Relaxed crystal structures

Li10N3Br (P-6m2), relaxed in r2SCAN:
{"group": "P-6m2", "cell": {"a": 7.363, "c": 3.846}, "sites": [["Li", "1a", 0, 0, 0], ["Li", "3j", 0.1652, 0.8348, 0], ["Li", "3j", 0.5547, 0.4453, 0], ["Li", "3k", 0.8415, 0.1585, 0.5], ["N", "3j", 0.8419, 0.1581, 0], ["Br", "1d", "1/3", "2/3", 0.5]]}

Zn2NBr (Pna21), relaxed in r2SCAN:
{"group": "Pna2_1", "cell": {"a": 6.207, "b": 7.64, "c": 6.087}, "sites": [["Zn", "4a", 0.0075, 0.0117, 0.3], ["Zn", "4a", 0.3749, 0.1789, 1.0239], ["N", "4a", 0.0726, 0.1275, 0.0386], ["Br", "4a", 0.4155, 0.1156, 0.5423]]}

SiNBr (Pca21), relaxed in r2SCAN:
{"group": "Pca2_1", "cell": {"a": 5.531, "b": 8.594, "c": 4.895}, "sites": [["Si", "4a", 0.9025, 0.924, 0.282], ["N", "4a", 0.8718, 0.9667, 0.6258], ["Br", "4a", 0.9949, 0.6773, 0.2225]]}

Be2NBr (Pna21), relaxed in PBE:
{"group": "Pna2_1", "cell": {"a": 5.511, "b": 6.833, "c": 5.267}, "sites": [["Be", "4a", 0.0322, 0.0557, 0.285], ["Be", "4a", 0.3287, 0.2078, 0.9273], ["N", "4a", 0.0478, 0.1276, -0.0198], ["Br", "4a", 0.4139, 0.1285, 0.4816]]}

SiNBr (Iba2), relaxed in r2SCAN:
{"group": "Iba2", "cell": {"a": 5.53, "b": 17.263, "c": 4.895}, "sites": [["Si", "8c", 0.1527, 0.2122, 0.282], ["N", "8c", 0.1217, 0.2334, 0.6258], ["Br", "8c", 0.2441, 0.0893, 0.2226]]}
